Relaxed structures: I4/mmm Pt2Si(101) on Fd-3m LaRu2(111)

7 cells of Pt2Si(101) on 4 of LaRu2(111), with [12-1] along [10-1]; the film is strained by +3.9% and −0.7% in the plane and −1.7% along its normal. The learned potential PET-MAD placed the film on the substrate, for up to three pairs of terminations. DFT then relaxed up to 6 Å on each side of the interface, with the rest of the substrate held and the rest of the film rigid, and the same atoms of each slab alone.

The interface (24 La, 56 Pt, 48 Ru and 28 Si atoms), relaxed in r2SCAN+rVV10:
156
Lattice="10.8293 0 0 -5.4147 9.3785 0 0 0 38.4" pbc="T T F"
La 2.704 4.685 6.605
La 8.118 4.685 6.605
La -0.004 9.374 6.605
La 5.411 9.374 6.605
Ru 2.702 0.001 8.116
Ru 8.117 0.001 8.116
Ru 1.372 2.322 8.113
Ru 4.055 2.333 8.117
Ru 6.786 2.322 8.113
Ru 9.47 2.333 8.117
Ru -0.005 4.69 8.116
Ru 5.409 4.69 8.116
Ru -1.336 7.012 8.113
Ru 1.348 7.022 8.117
Ru 4.079 7.012 8.113
Ru 6.762 7.022 8.117
La 2.695 4.685 9.858
La 8.11 4.685 9.858
La -0.012 9.374 9.858
La 5.403 9.374 9.858
Ru -0.011 3.122 10.3
Ru 5.403 3.122 10.3
Ru -2.719 7.812 10.3
Ru 2.696 7.812 10.3
La 2.7 1.561 10.938
La 8.115 1.561 10.938
La -0.007 6.25 10.938
La 5.408 6.25 10.938
Ru 0 1.563 12.575
Ru 5.415 1.563 12.575
Ru -1.354 3.908 12.575
Ru 1.354 3.908 12.575
Ru 4.061 3.908 12.575
Ru 6.768 3.908 12.575
Ru -2.707 6.252 12.575
Ru 2.707 6.252 12.575
Ru -4.061 8.597 12.575
Ru -1.354 8.597 12.575
Ru 1.354 8.597 12.575
Ru 4.061 8.597 12.575
La 8.177 1.587 14.167
La 2.776 1.621 14.296
La 0.006 6.251 14.275
La 5.38 6.271 14.277
Ru -0.026 0.044 14.611
Ru 5.489 0.07 14.657
Ru -2.66 4.665 14.67
Ru 2.775 4.762 14.816
La -2.739 7.887 15.307
La 0.203 3.247 15.417
La 5.408 3.227 15.411
La 2.668 7.763 15.384
Ru 8.372 3.311 16.732
Ru 6.652 0.872 16.788
Ru 9.856 0.581 16.86
Ru -0.241 7.809 16.913
Ru 1.456 0.882 16.96
Ru 6.917 5.708 16.967
Ru 4.242 0.669 17.238
Ru 5.338 7.758 17.15
Ru 2.91 3.202 17.311
Ru 3.82 5.424 17.316
Ru 1.402 5.492 17.323
Ru -1.485 5.554 17.258
Ru 8.307 1.584 18.389
La -2.84 7.923 18.808
La 0.148 2.749 18.923
La 6.051 3.512 18.9
La 2.098 8.159 18.898
Ru 3.07 1.669 19.11
Ru 5.157 6.357 19.112
Ru -0.011 6.053 19.153
Pt 1.243 0.302 21.024
Pt 8.162 1.64 20.951
Pt 7.373 5.698 21.008
Pt -0.406 8.312 20.987
Pt 4.298 2.922 21.174
Pt 3.547 7.026 21.172
Pt 0.383 4.34 21.267
Si 5.857 1.141 21.533
Si 5.086 5.195 21.549
Si 4.317 9.269 21.525
Si 1.961 2.515 21.601
Si -1.961 3.881 21.567
Si 1.179 6.59 21.566
Si -2.682 7.896 21.791
Pt 3.544 0.696 22.543
Pt -0.379 2.056 22.52
Pt 6.632 3.41 22.509
Pt 2.764 4.764 22.526
Pt -1.194 6.124 22.544
Pt 5.863 7.488 22.527
Pt 1.955 8.807 22.503
Pt 5.844 1.194 24.084
Pt 1.961 2.524 24.077
Pt -1.911 3.858 24.09
Pt 5.071 5.221 24.063
Pt 1.174 6.552 24.064
Pt 4.266 9.232 24.078
Pt -2.688 7.897 24.185
Si 3.517 0.77 24.904
Si -0.364 2.079 24.893
Si 6.598 3.432 24.89
Si 2.735 4.772 24.888
Si -1.129 6.093 24.903
Si 5.802 7.448 24.896
Si 1.951 8.784 24.887
Pt 1.18 0.305 25.676
Pt 8.142 1.645 25.676
Pt 4.274 2.985 25.676
Pt 0.407 4.325 25.676
Pt 7.368 5.664 25.676
Pt 3.501 7.004 25.676
Pt -0.367 8.344 25.676
Pt 3.414 0.852 27.316
Pt -0.453 2.192 27.316
Pt 6.508 3.531 27.316
Pt 2.641 4.871 27.316
Pt -1.227 6.211 27.316
Pt 5.735 7.551 27.316
Pt 1.867 8.891 27.316
Si 1.09 0.411 28.095
Si 8.052 1.751 28.095
Si 4.184 3.09 28.095
Si 0.317 4.43 28.095
Si 7.279 5.77 28.095
Si 3.411 7.11 28.095
Si -0.457 8.45 28.095
Pt 5.721 1.314 28.902
Pt 1.854 2.654 28.902
Pt -2.014 3.993 28.902
Pt 4.948 5.333 28.902
Pt 1.08 6.673 28.902
Pt -2.788 8.013 28.902
Pt 4.174 9.352 28.902
Pt 1.07 0.434 30.472
Pt 8.032 1.774 30.472
Pt 4.165 3.114 30.472
Pt 0.297 4.454 30.472
Pt 7.259 5.793 30.472
Pt 3.391 7.133 30.472
Pt -0.477 8.473 30.472
Si 5.713 1.329 31.421
Si 1.845 2.669 31.421
Si -2.022 4.009 31.421
Si 4.939 5.349 31.421
Si 1.072 6.689 31.421
Si -2.796 8.028 31.421
Si 4.166 9.368 31.421
Pt 3.391 0.882 31.824
Pt -0.477 2.222 31.824
Pt 6.485 3.561 31.824
Pt 2.617 4.901 31.824
Pt -1.25 6.241 31.824
Pt 5.711 7.581 31.824
Pt 1.844 8.921 31.824

The strained slab of I4/mmm Pt2Si(101) alone (56 Pt and 28 Si atoms), relaxed in r2SCAN+rVV10:
84
Lattice="10.8293 0 0 -5.4147 9.3785 0 0 0 24" pbc="T T F"
Pt 1.154 0.265 6.686
Pt 8.116 1.604 6.686
Pt 4.248 2.944 6.686
Pt 0.381 4.284 6.686
Pt 7.342 5.624 6.686
Pt 3.475 6.963 6.686
Pt -0.393 8.303 6.686
Si 5.791 1.157 7.108
Si 1.924 2.496 7.108
Si -1.944 3.836 7.108
Si 5.018 5.176 7.108
Si 1.15 6.516 7.108
Si -2.717 7.856 7.108
Si 4.245 9.195 7.108
Pt 3.472 0.712 8.027
Pt -0.395 2.051 8.027
Pt 6.566 3.391 8.027
Pt 2.699 4.731 8.027
Pt -1.169 6.071 8.027
Pt 5.793 7.41 8.027
Pt 1.925 8.75 8.027
Pt 5.789 1.16 9.601
Pt 1.921 2.5 9.601
Pt -1.946 3.84 9.601
Pt 5.015 5.179 9.6
Pt 1.148 6.519 9.6
Pt -2.72 7.859 9.601
Pt 4.242 9.199 9.6
Si 3.468 0.717 10.403
Si -0.4 2.056 10.403
Si 6.562 3.396 10.403
Si 2.695 4.736 10.403
Si -1.173 6.076 10.403
Si 5.788 7.415 10.403
Si 1.921 8.755 10.403
Pt 1.145 0.275 11.182
Pt 8.107 1.615 11.182
Pt 4.239 2.954 11.182
Pt 0.371 4.294 11.182
Pt 7.333 5.634 11.182
Pt 3.465 6.974 11.182
Pt -0.402 8.313 11.182
Pt 3.379 0.821 12.821
Pt -0.489 2.161 12.821
Pt 6.473 3.501 12.821
Pt 2.605 4.841 12.821
Pt -1.262 6.181 12.821
Pt 5.699 7.52 12.821
Pt 1.832 8.86 12.821
Si 1.055 0.38 13.601
Si 8.017 1.72 13.601
Si 4.149 3.06 13.601
Si 0.282 4.4 13.601
Si 7.243 5.739 13.601
Si 3.376 7.079 13.601
Si -0.492 8.419 13.601
Pt 5.686 1.283 14.408
Pt 1.818 2.623 14.408
Pt -2.049 3.963 14.408
Pt 4.912 5.303 14.408
Pt 1.045 6.643 14.408
Pt -2.823 7.982 14.408
Pt 4.139 9.322 14.408
Pt 1.035 0.404 15.978
Pt 7.997 1.744 15.978
Pt 4.129 3.083 15.978
Pt 0.262 4.423 15.978
Pt 7.223 5.763 15.978
Pt 3.356 7.103 15.978
Pt -0.512 8.443 15.978
Si 5.678 1.299 16.926
Si 1.81 2.639 16.926
Si -2.058 3.979 16.926
Si 4.904 5.318 16.926
Si 1.037 6.658 16.926
Si -2.831 7.998 16.926
Si 4.131 9.338 16.926
Pt 3.356 0.851 17.33
Pt -0.512 2.191 17.33
Pt 6.45 3.531 17.33
Pt 2.582 4.871 17.33
Pt -1.286 6.211 17.33
Pt 5.676 7.55 17.33
Pt 1.808 8.89 17.33

The interface (24 La, 56 Pt, 48 Ru and 28 Si atoms), relaxed in r2SCAN+rVV10:
156
Lattice="10.8293 0 0 -5.4147 9.3785 0 0 0 38.4" pbc="T T F"
La 2.712 1.558 6.838
La 8.126 1.558 6.838
La 0.004 6.247 6.838
La 5.419 6.247 6.838
Ru 0.021 3.115 6.865
Ru 5.436 3.115 6.865
Ru -2.686 7.804 6.865
Ru 2.729 7.804 6.865
Ru -0.003 1.444 8.612
Ru 5.412 1.444 8.612
Ru -1.438 3.952 8.619
Ru 1.453 3.965 8.619
Ru 3.977 3.952 8.619
Ru 6.868 3.965 8.619
Ru -2.711 6.133 8.612
Ru 2.704 6.133 8.612
Ru -4.145 8.641 8.619
Ru 1.27 8.641 8.619
Ru -1.254 8.654 8.619
Ru 4.161 8.654 8.619
La 2.705 1.56 10.295
La 8.12 1.56 10.295
La -0.002 6.25 10.295
La 5.413 6.25 10.295
Ru 2.708 4.682 10.991
Ru 8.122 4.682 10.991
Ru 0 9.372 10.991
Ru 5.415 9.372 10.991
La -0.001 3.12 11.384
La 5.413 3.12 11.384
La -2.708 7.81 11.384
La 2.706 7.81 11.384
Ru 1.354 0.781 13.108
Ru 4.061 0.781 13.108
Ru 6.768 0.781 13.108
Ru 9.476 0.781 13.108
Ru 2.707 3.126 13.108
Ru 8.122 3.126 13.108
Ru -1.354 5.471 13.108
Ru 1.354 5.471 13.108
Ru 4.061 5.471 13.108
Ru 6.768 5.471 13.108
Ru 0 7.815 13.108
Ru 5.415 7.815 13.108
La 5.423 3.078 14.622
La -2.789 7.728 14.647
La 2.638 7.78 14.647
La -0.107 3.131 14.716
Ru 2.614 1.492 15.292
Ru 8.08 1.487 15.405
Ru -0.13 6.18 15.419
Ru 5.219 6.204 15.374
La 2.565 4.602 15.855
La -0.056 9.191 15.852
La 5.25 9.324 15.925
La 7.932 4.558 15.992
Ru 4.142 2.162 17.068
Ru 1.421 6.837 17.411
Ru -2.909 9.16 17.382
Ru 6.906 2.001 17.543
Ru 1.267 2.128 17.467
Ru -1.484 6.588 17.508
Ru 4.123 6.887 17.477
Ru 6.764 6.982 17.539
Ru 5.333 4.436 17.621
Ru -1.298 2.43 17.723
Ru 2.667 9.083 17.684
Ru -0.25 4.571 17.996
Si 5.319 2.573 19.234
La 2.75 4.37 19.172
La 0.05 8.695 19.247
Pt 3.188 1.351 19.396
La 0.02 0.129 19.457
La 7.596 4.623 19.663
Pt 5.303 6.383 19.717
Pt -2.724 7.772 19.712
Pt 8.102 1.462 19.93
Pt 2.671 7.446 19.912
Pt -0.055 4.93 20.643
Si -1.165 2.834 21.277
Si -1.516 6.835 21.499
Si 2.59 1.296 21.583
Pt 4.847 2.451 21.567
Si 1.943 5.914 21.613
Si 6.645 0.889 21.735
Si 5.172 7.425 21.808
Pt 4.215 5.275 22.003
Pt 3.482 9.124 22.092
Pt 0.289 1.245 22.212
Pt 0.633 7.755 22.197
Pt 1.753 3.525 22.308
Pt -3.416 8.383 22.269
Pt -2.169 4.714 22.394
Pt 6.101 4.205 23.744
Pt 3.058 1.614 23.907
Pt -1.623 6.987 23.938
Pt 6.848 0.323 23.997
Pt -0.867 2.932 24.006
Pt 2.218 5.679 23.995
Pt 5.288 8.236 24.031
Si 9.175 0.723 24.544
Si 4.592 5.974 24.54
Si 5.32 2.096 24.563
Si 1.44 3.399 24.691
Si -2.472 4.725 24.72
Si 0.666 7.423 24.684
Si -3.176 8.787 24.664
Pt 0.675 1.167 25.476
Pt 7.636 2.506 25.476
Pt 3.769 3.846 25.476
Pt -0.099 5.186 25.476
Pt 6.863 6.526 25.476
Pt 2.995 7.865 25.476
Pt -0.872 9.205 25.476
Pt 9.053 0.695 27.116
Pt 5.186 2.035 27.116
Pt 1.318 3.375 27.116
Pt -2.549 4.715 27.116
Pt 4.412 6.054 27.116
Pt 0.545 7.394 27.116
Pt -3.323 8.734 27.116
Si 0.538 1.142 27.896
Si 7.5 2.481 27.896
Si 3.632 3.821 27.896
Si -0.235 5.161 27.896
Si 6.726 6.501 27.896
Si 2.859 7.84 27.896
Si -1.009 9.18 27.896
Pt 6.713 0.244 28.703
Pt 2.845 1.584 28.703
Pt -1.022 2.924 28.703
Pt 5.939 4.264 28.703
Pt 2.072 5.604 28.703
Pt -1.796 6.943 28.703
Pt 5.166 8.283 28.703
Pt 0.508 1.136 30.273
Pt 7.47 2.476 30.273
Pt 3.602 3.816 30.273
Pt -0.266 5.155 30.273
Pt 6.696 6.495 30.273
Pt 2.829 7.835 30.273
Pt -1.039 9.175 30.273
Si 6.695 0.245 31.221
Si 2.828 1.585 31.221
Si -1.04 2.925 31.221
Si 5.922 4.264 31.221
Si 2.054 5.604 31.221
Si -1.813 6.944 31.221
Si 5.148 8.284 31.221
Pt 9.016 0.69 31.624
Pt 5.148 2.03 31.624
Pt 1.281 3.369 31.624
Pt -2.587 4.709 31.624
Pt 4.375 6.049 31.624
Pt 0.507 7.389 31.624
Pt -3.361 8.729 31.624
